Relaxed structures from a DFT study of H2 adsorbed on Ir(111) precovered with 5.8 I per nm²

They can include metastable forms and reference structures, such as a clean host or a free molecule. Learned potentials proposed many of the starting structures, and made any amorphous part.

A slab (H2I6Ir96), relaxed in rev-vdW-DF2 with the first 64 atoms held:
104
Lattice="10.9144 0 0 -5.4572 9.4522 0 0 0 27.5" pbc="T T F"
Ir 1.364 0.788 6
Ir 4.093 0.788 6
Ir 6.822 0.788 6
Ir 9.55 0.788 6
Ir 0 3.151 6
Ir 2.729 3.151 6
Ir 5.457 3.151 6
Ir 8.186 3.151 6
Ir -1.364 5.514 6
Ir 1.364 5.514 6
Ir 4.093 5.514 6
Ir 6.822 5.514 6
Ir -2.729 7.877 6
Ir 0 7.877 6
Ir 2.729 7.877 6
Ir 5.457 7.877 6
Ir 0 0 8.228
Ir 2.729 0 8.228
Ir 5.457 0 8.228
Ir 8.186 0 8.228
Ir -1.364 2.363 8.228
Ir 1.364 2.363 8.228
Ir 4.093 2.363 8.228
Ir 6.822 2.363 8.228
Ir -2.729 4.726 8.228
Ir 0 4.726 8.228
Ir 2.729 4.726 8.228
Ir 5.457 4.726 8.228
Ir -4.093 7.089 8.228
Ir -1.364 7.089 8.228
Ir 1.364 7.089 8.228
Ir 4.093 7.089 8.228
Ir 0 1.575 10.456
Ir 2.729 1.575 10.456
Ir 5.457 1.575 10.456
Ir 8.186 1.575 10.456
Ir -1.364 3.938 10.456
Ir 1.364 3.938 10.456
Ir 4.093 3.938 10.456
Ir 6.822 3.938 10.456
Ir -2.729 6.301 10.456
Ir 0 6.301 10.456
Ir 2.729 6.301 10.456
Ir 5.457 6.301 10.456
Ir -4.093 8.665 10.456
Ir -1.364 8.665 10.456
Ir 1.364 8.665 10.456
Ir 4.093 8.665 10.456
Ir 1.364 0.788 12.684
Ir 4.093 0.788 12.684
Ir 6.822 0.788 12.684
Ir 9.55 0.788 12.684
Ir 0 3.151 12.684
Ir 2.729 3.151 12.684
Ir 5.457 3.151 12.684
Ir 8.186 3.151 12.684
Ir -1.364 5.514 12.684
Ir 1.364 5.514 12.684
Ir 4.093 5.514 12.684
Ir 6.822 5.514 12.684
Ir -2.729 7.877 12.684
Ir 0 7.877 12.684
Ir 2.729 7.877 12.684
Ir 5.457 7.877 12.684
Ir 2.736 0.004 14.9
Ir 8.187 0.018 14.898
Ir 1.365 2.354 14.893
Ir 4.11 2.351 14.894
Ir 6.822 2.38 14.949
Ir -2.716 4.712 14.904
Ir 0.013 4.711 14.921
Ir 2.734 4.736 14.897
Ir 5.456 4.71 14.902
Ir -4.08 7.097 14.906
Ir -1.371 7.086 14.931
Ir 1.359 7.082 14.904
Ir 4.108 7.087 14.899
Ir 0.028 9.441 14.91
Ir 5.439 9.449 14.905
Ir -1.361 2.368 14.957
Ir 2.745 1.565 17.027
Ir 5.462 1.543 17.109
Ir 0.016 1.559 17.114
Ir -1.313 3.932 17.122
Ir 1.397 3.932 17.078
Ir 4.116 3.933 17.075
Ir -2.723 6.335 17.074
Ir 0.014 6.289 17.112
Ir 2.741 6.276 17.058
Ir 5.454 6.299 17.055
Ir -1.35 8.647 17.114
Ir -4.083 8.657 17.103
Ir 1.367 8.651 17.069
Ir 4.11 8.655 17.062
Ir 8.228 1.557 17.243
Ir 6.819 3.931 17.163
H 7.391 2.656 18.288
H 8.519 1.272 18.785
I 2.783 7.711 19.349
I 2.857 3.631 19.429
I 6.519 5.579 19.403
I 4.805 0.29 19.5
I 0.754 0.364 19.493
I -0.663 5.189 19.509

A slab (H2I6Ir96), relaxed in rev-vdW-DF2 with the first 64 atoms held:
104
Lattice="10.9144 0 0 -5.4572 9.4522 0 0 0 27.5" pbc="T T F"
Ir 1.364 0.788 6
Ir 4.093 0.788 6
Ir 6.822 0.788 6
Ir 9.55 0.788 6
Ir 0 3.151 6
Ir 2.729 3.151 6
Ir 5.457 3.151 6
Ir 8.186 3.151 6
Ir -1.364 5.514 6
Ir 1.364 5.514 6
Ir 4.093 5.514 6
Ir 6.822 5.514 6
Ir -2.729 7.877 6
Ir 0 7.877 6
Ir 2.729 7.877 6
Ir 5.457 7.877 6
Ir 0 0 8.228
Ir 2.729 0 8.228
Ir 5.457 0 8.228
Ir 8.186 0 8.228
Ir -1.364 2.363 8.228
Ir 1.364 2.363 8.228
Ir 4.093 2.363 8.228
Ir 6.822 2.363 8.228
Ir -2.729 4.726 8.228
Ir 0 4.726 8.228
Ir 2.729 4.726 8.228
Ir 5.457 4.726 8.228
Ir -4.093 7.089 8.228
Ir -1.364 7.089 8.228
Ir 1.364 7.089 8.228
Ir 4.093 7.089 8.228
Ir 0 1.575 10.456
Ir 2.729 1.575 10.456
Ir 5.457 1.575 10.456
Ir 8.186 1.575 10.456
Ir -1.364 3.938 10.456
Ir 1.364 3.938 10.456
Ir 4.093 3.938 10.456
Ir 6.822 3.938 10.456
Ir -2.729 6.301 10.456
Ir 0 6.301 10.456
Ir 2.729 6.301 10.456
Ir 5.457 6.301 10.456
Ir -4.093 8.665 10.456
Ir -1.364 8.665 10.456
Ir 1.364 8.665 10.456
Ir 4.093 8.665 10.456
Ir 1.364 0.788 12.684
Ir 4.093 0.788 12.684
Ir 6.822 0.788 12.684
Ir 9.55 0.788 12.684
Ir 0 3.151 12.684
Ir 2.729 3.151 12.684
Ir 5.457 3.151 12.684
Ir 8.186 3.151 12.684
Ir -1.364 5.514 12.684
Ir 1.364 5.514 12.684
Ir 4.093 5.514 12.684
Ir 6.822 5.514 12.684
Ir -2.729 7.877 12.684
Ir 0 7.877 12.684
Ir 2.729 7.877 12.684
Ir 5.457 7.877 12.684
Ir 5.47 0 14.881
Ir 8.18 0.007 14.909
Ir 1.369 2.368 14.894
Ir 4.094 2.361 14.936
Ir 6.82 2.379 14.934
Ir 9.55 2.354 14.924
Ir 0.005 4.724 14.881
Ir 2.736 4.726 14.94
Ir 5.453 4.708 14.908
Ir 8.194 4.708 14.895
Ir -4.084 7.091 14.9
Ir -1.361 7.081 14.922
Ir 1.375 7.089 14.912
Ir 4.109 7.077 14.912
Ir -2.721 9.448 14.892
Ir 5.441 9.445 14.901
Ir -0.009 1.566 17.072
Ir 2.743 1.58 17.067
Ir 5.446 1.562 17.089
Ir -1.337 3.925 17.075
Ir 1.378 3.938 17.084
Ir 6.832 3.924 17.143
Ir -2.694 6.321 17.073
Ir 0.009 6.294 17.092
Ir 2.753 6.295 17.106
Ir 5.47 6.291 17.061
Ir -4.085 8.636 17.075
Ir -1.363 8.647 17.083
Ir 4.103 8.646 17.096
Ir 1.352 8.666 17.069
Ir 8.232 1.544 17.244
Ir 4.086 3.919 17.198
H 7.372 2.609 18.277
H 8.544 1.238 18.777
I 1.325 0.717 19.329
I 6.983 5.596 19.344
I -0.002 4.744 19.365
I -0.092 9.394 19.366
I 3.443 7.495 19.479
I 3.94 3.703 19.874

A slab (H2I6Ir96), relaxed in rev-vdW-DF2 with the first 64 atoms held:
104
Lattice="10.9144 0 0 -5.4572 9.4522 0 0 0 27.5" pbc="T T F"
Ir 1.364 0.788 6
Ir 4.093 0.788 6
Ir 6.822 0.788 6
Ir 9.55 0.788 6
Ir 0 3.151 6
Ir 2.729 3.151 6
Ir 5.457 3.151 6
Ir 8.186 3.151 6
Ir -1.364 5.514 6
Ir 1.364 5.514 6
Ir 4.093 5.514 6
Ir 6.822 5.514 6
Ir -2.729 7.877 6
Ir 0 7.877 6
Ir 2.729 7.877 6
Ir 5.457 7.877 6
Ir 0 0 8.228
Ir 2.729 0 8.228
Ir 5.457 0 8.228
Ir 8.186 0 8.228
Ir -1.364 2.363 8.228
Ir 1.364 2.363 8.228
Ir 4.093 2.363 8.228
Ir 6.822 2.363 8.228
Ir -2.729 4.726 8.228
Ir 0 4.726 8.228
Ir 2.729 4.726 8.228
Ir 5.457 4.726 8.228
Ir -4.093 7.089 8.228
Ir -1.364 7.089 8.228
Ir 1.364 7.089 8.228
Ir 4.093 7.089 8.228
Ir 0 1.575 10.456
Ir 2.729 1.575 10.456
Ir 5.457 1.575 10.456
Ir 8.186 1.575 10.456
Ir -1.364 3.938 10.456
Ir 1.364 3.938 10.456
Ir 4.093 3.938 10.456
Ir 6.822 3.938 10.456
Ir -2.729 6.301 10.456
Ir 0 6.301 10.456
Ir 2.729 6.301 10.456
Ir 5.457 6.301 10.456
Ir -4.093 8.665 10.456
Ir -1.364 8.665 10.456
Ir 1.364 8.665 10.456
Ir 4.093 8.665 10.456
Ir 1.364 0.788 12.684
Ir 4.093 0.788 12.684
Ir 6.822 0.788 12.684
Ir 9.55 0.788 12.684
Ir 0 3.151 12.684
Ir 2.729 3.151 12.684
Ir 5.457 3.151 12.684
Ir 8.186 3.151 12.684
Ir -1.364 5.514 12.684
Ir 1.364 5.514 12.684
Ir 4.093 5.514 12.684
Ir 6.822 5.514 12.684
Ir -2.729 7.877 12.684
Ir 0 7.877 12.684
Ir 2.729 7.877 12.684
Ir 5.457 7.877 12.684
Ir 0.011 0.008 14.919
Ir 8.176 -0.001 14.916
Ir 1.37 2.36 14.896
Ir 4.098 2.367 14.931
Ir 6.82 2.359 14.881
Ir 9.549 2.356 14.899
Ir -2.719 4.724 14.934
Ir -0.003 4.743 14.911
Ir 2.722 4.714 14.907
Ir 5.474 4.724 14.895
Ir -1.37 7.089 14.924
Ir 1.377 7.082 14.909
Ir 4.103 7.085 14.883
Ir 6.825 7.08 14.947
Ir -2.72 9.445 14.884
Ir 0 9.443 14.912
Ir -0.012 1.54 17.084
Ir 8.194 1.541 17.096
Ir 2.74 1.585 17.09
Ir 5.458 1.566 17.094
Ir 1.389 3.942 17.081
Ir 4.097 3.905 17.085
Ir 6.837 3.925 17.078
Ir -1.373 3.955 17.077
Ir 0.018 6.299 17.106
Ir 2.739 6.303 17.067
Ir 5.482 6.318 17.089
Ir 1.404 8.646 17.108
Ir -4.112 8.66 17.109
Ir -1.382 8.669 17.075
Ir 4.108 8.667 17.064
Ir -2.728 6.284 17.205
I 0.011 3.152 19.32
I 4.128 5.478 19.324
I 2.637 0.141 19.353
I 6.794 2.251 19.366
I 0.667 7.54 19.468
I -2.83 6.017 19.878
H 4.23 9.126 20.159
H 4.22 9.074 20.913

A slab (H2I6Ir96), relaxed in rev-vdW-DF2 with the first 64 atoms held:
104
Lattice="10.9144 0 0 -5.4572 9.4522 0 0 0 27.5" pbc="T T F"
Ir 1.364 0.788 6
Ir 4.093 0.788 6
Ir 6.822 0.788 6
Ir 9.55 0.788 6
Ir 0 3.151 6
Ir 2.729 3.151 6
Ir 5.457 3.151 6
Ir 8.186 3.151 6
Ir -1.364 5.514 6
Ir 1.364 5.514 6
Ir 4.093 5.514 6
Ir 6.822 5.514 6
Ir -2.729 7.877 6
Ir 0 7.877 6
Ir 2.729 7.877 6
Ir 5.457 7.877 6
Ir 0 0 8.228
Ir 2.729 0 8.228
Ir 5.457 0 8.228
Ir 8.186 0 8.228
Ir -1.364 2.363 8.228
Ir 1.364 2.363 8.228
Ir 4.093 2.363 8.228
Ir 6.822 2.363 8.228
Ir -2.729 4.726 8.228
Ir 0 4.726 8.228
Ir 2.729 4.726 8.228
Ir 5.457 4.726 8.228
Ir -4.093 7.089 8.228
Ir -1.364 7.089 8.228
Ir 1.364 7.089 8.228
Ir 4.093 7.089 8.228
Ir 0 1.575 10.456
Ir 2.729 1.575 10.456
Ir 5.457 1.575 10.456
Ir 8.186 1.575 10.456
Ir -1.364 3.938 10.456
Ir 1.364 3.938 10.456
Ir 4.093 3.938 10.456
Ir 6.822 3.938 10.456
Ir -2.729 6.301 10.456
Ir 0 6.301 10.456
Ir 2.729 6.301 10.456
Ir 5.457 6.301 10.456
Ir -4.093 8.665 10.456
Ir -1.364 8.665 10.456
Ir 1.364 8.665 10.456
Ir 4.093 8.665 10.456
Ir 1.364 0.788 12.684
Ir 4.093 0.788 12.684
Ir 6.822 0.788 12.684
Ir 9.55 0.788 12.684
Ir 0 3.151 12.684
Ir 2.729 3.151 12.684
Ir 5.457 3.151 12.684
Ir 8.186 3.151 12.684
Ir -1.364 5.514 12.684
Ir 1.364 5.514 12.684
Ir 4.093 5.514 12.684
Ir 6.822 5.514 12.684
Ir -2.729 7.877 12.684
Ir 0 7.877 12.684
Ir 2.729 7.877 12.684
Ir 5.457 7.877 12.684
Ir 0.006 0.007 14.883
Ir 5.456 0.006 14.898
Ir -1.351 2.356 14.912
Ir 1.374 2.35 14.931
Ir 4.095 2.364 14.932
Ir 6.827 2.358 14.883
Ir -2.718 4.713 14.919
Ir 0.002 4.731 14.909
Ir 2.719 4.706 14.911
Ir 5.469 4.717 14.901
Ir -1.36 7.093 14.883
Ir 1.383 7.08 14.906
Ir 4.099 7.09 14.897
Ir 6.813 7.087 14.915
Ir -2.718 9.448 14.941
Ir 2.725 9.447 14.927
Ir 0.014 1.543 17.079
Ir 5.471 1.578 17.083
Ir 8.203 1.561 17.088
Ir 1.364 3.939 17.108
Ir 4.09 3.909 17.078
Ir 6.857 3.944 17.098
Ir -1.358 3.967 17.11
Ir -2.729 6.299 17.062
Ir 0.001 6.292 17.067
Ir 2.725 6.305 17.075
Ir 5.507 6.294 17.087
Ir -4.07 8.634 17.104
Ir -1.383 8.663 17.09
Ir 1.4 8.666 17.085
Ir 4.088 8.652 17.091
Ir 2.756 1.567 17.201
I 4.088 5.51 19.319
I 0.026 7.916 19.323
I 5.383 9.302 19.348
I 6.941 2.392 19.362
I -0.034 3.892 19.477
I 3.038 1.596 19.873
H -3.204 6.279 20.164
H -3.155 6.307 20.917

A slab (H2I6Ir96), relaxed in rev-vdW-DF2 with the first 64 atoms held:
104
Lattice="10.9144 0 0 -5.4572 9.4522 0 0 0 27.5" pbc="T T F"
Ir 1.364 0.788 6
Ir 4.093 0.788 6
Ir 6.822 0.788 6
Ir 9.55 0.788 6
Ir 0 3.151 6
Ir 2.729 3.151 6
Ir 5.457 3.151 6
Ir 8.186 3.151 6
Ir -1.364 5.514 6
Ir 1.364 5.514 6
Ir 4.093 5.514 6
Ir 6.822 5.514 6
Ir -2.729 7.877 6
Ir 0 7.877 6
Ir 2.729 7.877 6
Ir 5.457 7.877 6
Ir 0 0 8.228
Ir 2.729 0 8.228
Ir 5.457 0 8.228
Ir 8.186 0 8.228
Ir -1.364 2.363 8.228
Ir 1.364 2.363 8.228
Ir 4.093 2.363 8.228
Ir 6.822 2.363 8.228
Ir -2.729 4.726 8.228
Ir 0 4.726 8.228
Ir 2.729 4.726 8.228
Ir 5.457 4.726 8.228
Ir -4.093 7.089 8.228
Ir -1.364 7.089 8.228
Ir 1.364 7.089 8.228
Ir 4.093 7.089 8.228
Ir 0 1.575 10.456
Ir 2.729 1.575 10.456
Ir 5.457 1.575 10.456
Ir 8.186 1.575 10.456
Ir -1.364 3.938 10.456
Ir 1.364 3.938 10.456
Ir 4.093 3.938 10.456
Ir 6.822 3.938 10.456
Ir -2.729 6.301 10.456
Ir 0 6.301 10.456
Ir 2.729 6.301 10.456
Ir 5.457 6.301 10.456
Ir -4.093 8.665 10.456
Ir -1.364 8.665 10.456
Ir 1.364 8.665 10.456
Ir 4.093 8.665 10.456
Ir 1.364 0.788 12.684
Ir 4.093 0.788 12.684
Ir 6.822 0.788 12.684
Ir 9.55 0.788 12.684
Ir 0 3.151 12.684
Ir 2.729 3.151 12.684
Ir 5.457 3.151 12.684
Ir 8.186 3.151 12.684
Ir -1.364 5.514 12.684
Ir 1.364 5.514 12.684
Ir 4.093 5.514 12.684
Ir 6.822 5.514 12.684
Ir -2.729 7.877 12.684
Ir 0 7.877 12.684
Ir 2.729 7.877 12.684
Ir 5.457 7.877 12.684
Ir 0.005 0.004 14.883
Ir 5.463 0.001 14.897
Ir -1.353 2.359 14.941
Ir 1.363 2.369 14.898
Ir 4.089 2.358 14.927
Ir 6.827 2.37 14.883
Ir -2.719 4.713 14.931
Ir 0.002 4.727 14.932
Ir 2.734 4.721 14.883
Ir 5.471 4.719 14.912
Ir -4.09 7.094 14.909
Ir -1.374 7.069 14.911
Ir 1.376 7.08 14.901
Ir 4.103 7.077 14.919
Ir -2.71 9.443 14.906
Ir 2.72 9.45 14.915
Ir 8.209 1.544 17.104
Ir -0.018 1.573 17.09
Ir 2.765 1.577 17.085
Ir 5.452 1.562 17.091
Ir 1.378 3.941 17.083
Ir 4.111 3.924 17.088
Ir 6.835 3.906 17.079
Ir -2.729 6.302 17.108
Ir -0.002 6.272 17.078
Ir 2.764 6.307 17.098
Ir 5.464 6.33 17.11
Ir -4.092 8.655 17.067
Ir -1.368 8.668 17.075
Ir 1.414 8.657 17.087
Ir 4.093 8.662 17.062
Ir -1.337 3.929 17.201
I 1.391 0.827 19.323
I 6.748 2.212 19.348
I -0.005 7.872 19.32
I 2.848 4.753 19.362
I 6.788 6.253 19.477
I -1.055 3.958 19.873
H 3.647 8.588 20.154
H 3.702 8.624 20.906

A slab (H2I6Ir96), relaxed in rev-vdW-DF2 with the first 64 atoms held:
104
Lattice="10.9144 0 0 -5.4572 9.4522 0 0 0 30" pbc="T T F"
Ir 1.364 0.788 6
Ir 4.093 0.788 6
Ir 6.822 0.788 6
Ir 9.55 0.788 6
Ir 0 3.151 6
Ir 2.729 3.151 6
Ir 5.457 3.151 6
Ir 8.186 3.151 6
Ir -1.364 5.514 6
Ir 1.364 5.514 6
Ir 4.093 5.514 6
Ir 6.822 5.514 6
Ir -2.729 7.877 6
Ir 0 7.877 6
Ir 2.729 7.877 6
Ir 5.457 7.877 6
Ir 0 0 8.228
Ir 2.729 0 8.228
Ir 5.457 0 8.228
Ir 8.186 0 8.228
Ir -1.364 2.363 8.228
Ir 1.364 2.363 8.228
Ir 4.093 2.363 8.228
Ir 6.822 2.363 8.228
Ir -2.729 4.726 8.228
Ir 0 4.726 8.228
Ir 2.729 4.726 8.228
Ir 5.457 4.726 8.228
Ir -4.093 7.089 8.228
Ir -1.364 7.089 8.228
Ir 1.364 7.089 8.228
Ir 4.093 7.089 8.228
Ir 0 1.575 10.456
Ir 2.729 1.575 10.456
Ir 5.457 1.575 10.456
Ir 8.186 1.575 10.456
Ir -1.364 3.938 10.456
Ir 1.364 3.938 10.456
Ir 4.093 3.938 10.456
Ir 6.822 3.938 10.456
Ir -2.729 6.301 10.456
Ir 0 6.301 10.456
Ir 2.729 6.301 10.456
Ir 5.457 6.301 10.456
Ir -4.093 8.665 10.456
Ir -1.364 8.665 10.456
Ir 1.364 8.665 10.456
Ir 4.093 8.665 10.456
Ir 1.364 0.788 12.684
Ir 4.093 0.788 12.684
Ir 6.822 0.788 12.684
Ir 9.55 0.788 12.684
Ir 0 3.151 12.684
Ir 2.729 3.151 12.684
Ir 5.457 3.151 12.684
Ir 8.186 3.151 12.684
Ir -1.364 5.514 12.684
Ir 1.364 5.514 12.684
Ir 4.093 5.514 12.684
Ir 6.822 5.514 12.684
Ir -2.729 7.877 12.684
Ir 0 7.877 12.684
Ir 2.729 7.877 12.684
Ir 5.457 7.877 12.684
Ir 5.458 -0.001 14.893
Ir 1.359 2.334 14.919
Ir -1.36 2.361 14.892
Ir 4.095 2.361 14.877
Ir 6.826 2.355 14.925
Ir -0.001 4.727 14.911
Ir 2.742 4.72 14.894
Ir 5.463 4.722 14.913
Ir 8.182 4.724 14.88
Ir -1.371 7.083 14.896
Ir 1.38 7.076 14.904
Ir 4.103 7.103 14.91
Ir 6.818 7.086 14.938
Ir -5.441 9.442 14.912
Ir -2.719 9.438 14.938
Ir 2.724 9.444 14.907
Ir 0.04 1.599 17.102
Ir 2.719 1.572 17.093
Ir 5.475 1.565 17.091
Ir 8.163 1.578 17.075
Ir -1.33 3.938 17.09
Ir 1.363 3.931 17.057
Ir 4.088 3.907 17.075
Ir 6.828 3.923 17.086
Ir -2.727 6.288 17.086
Ir 0.033 6.252 17.081
Ir 2.737 6.278 17.101
Ir 5.454 6.304 17.103
Ir -1.367 8.655 17.07
Ir 1.394 8.665 17.079
Ir 4.101 8.654 17.073
Ir -4.064 8.652 17.19
I 9.485 0.918 19.314
I 0.089 7.835 19.324
I 4.106 2.288 19.355
I 8.161 4.699 19.35
I 4.04 6.297 19.477
I -3.782 8.609 19.866
H 1.202 4.064 21.343
H 1.257 3.431 21.741

A slab (H2I6Ir96), relaxed in rev-vdW-DF2 with the first 64 atoms held:
104
Lattice="10.9144 0 0 -5.4572 9.4522 0 0 0 30" pbc="T T F"
Ir 1.364 0.788 6
Ir 4.093 0.788 6
Ir 6.822 0.788 6
Ir 9.55 0.788 6
Ir 0 3.151 6
Ir 2.729 3.151 6
Ir 5.457 3.151 6
Ir 8.186 3.151 6
Ir -1.364 5.514 6
Ir 1.364 5.514 6
Ir 4.093 5.514 6
Ir 6.822 5.514 6
Ir -2.729 7.877 6
Ir 0 7.877 6
Ir 2.729 7.877 6
Ir 5.457 7.877 6
Ir 0 0 8.228
Ir 2.729 0 8.228
Ir 5.457 0 8.228
Ir 8.186 0 8.228
Ir -1.364 2.363 8.228
Ir 1.364 2.363 8.228
Ir 4.093 2.363 8.228
Ir 6.822 2.363 8.228
Ir -2.729 4.726 8.228
Ir 0 4.726 8.228
Ir 2.729 4.726 8.228
Ir 5.457 4.726 8.228
Ir -4.093 7.089 8.228
Ir -1.364 7.089 8.228
Ir 1.364 7.089 8.228
Ir 4.093 7.089 8.228
Ir 0 1.575 10.456
Ir 2.729 1.575 10.456
Ir 5.457 1.575 10.456
Ir 8.186 1.575 10.456
Ir -1.364 3.938 10.456
Ir 1.364 3.938 10.456
Ir 4.093 3.938 10.456
Ir 6.822 3.938 10.456
Ir -2.729 6.301 10.456
Ir 0 6.301 10.456
Ir 2.729 6.301 10.456
Ir 5.457 6.301 10.456
Ir -4.093 8.665 10.456
Ir -1.364 8.665 10.456
Ir 1.364 8.665 10.456
Ir 4.093 8.665 10.456
Ir 1.364 0.788 12.684
Ir 4.093 0.788 12.684
Ir 6.822 0.788 12.684
Ir 9.55 0.788 12.684
Ir 0 3.151 12.684
Ir 2.729 3.151 12.684
Ir 5.457 3.151 12.684
Ir 8.186 3.151 12.684
Ir -1.364 5.514 12.684
Ir 1.364 5.514 12.684
Ir 4.093 5.514 12.684
Ir 6.822 5.514 12.684
Ir -2.729 7.877 12.684
Ir 0 7.877 12.684
Ir 2.729 7.877 12.684
Ir 5.457 7.877 12.684
Ir 10.911 0.001 14.924
Ir -1.354 2.356 14.884
Ir 1.365 2.354 14.915
Ir 4.085 2.363 14.919
Ir 6.834 2.37 14.921
Ir -2.723 4.722 14.9
Ir 0.006 4.73 14.934
Ir 2.728 4.721 14.882
Ir 5.457 4.72 14.902
Ir -4.095 7.105 14.914
Ir -1.369 7.078 14.91
Ir 1.381 7.087 14.897
Ir 4.103 7.086 14.935
Ir -2.716 9.445 14.911
Ir 0.01 9.448 14.886
Ir 2.732 9.443 14.948
Ir -0.015 1.58 17.077
Ir 2.77 1.557 17.11
Ir 5.473 1.578 17.068
Ir 8.168 1.571 17.111
Ir -1.351 3.947 17.092
Ir 1.366 3.93 17.098
Ir 4.101 3.904 17.1
Ir 6.811 3.902 17.088
Ir -2.702 6.305 17.084
Ir 0.005 6.268 17.086
Ir 2.745 6.288 17.08
Ir 5.449 6.319 17.08
Ir -4.074 8.663 17.11
Ir -1.354 8.667 17.072
Ir 1.392 8.68 17.093
Ir 4.094 8.647 17.207
I 6.831 5.512 19.316
I 0.047 7.857 19.325
I 9.47 2.497 19.353
I 2.7 4.617 19.37
I 2.049 0.449 19.476
I 3.988 8.371 19.885
H 5.861 1.662 21.253
H 5.715 2.015 21.903
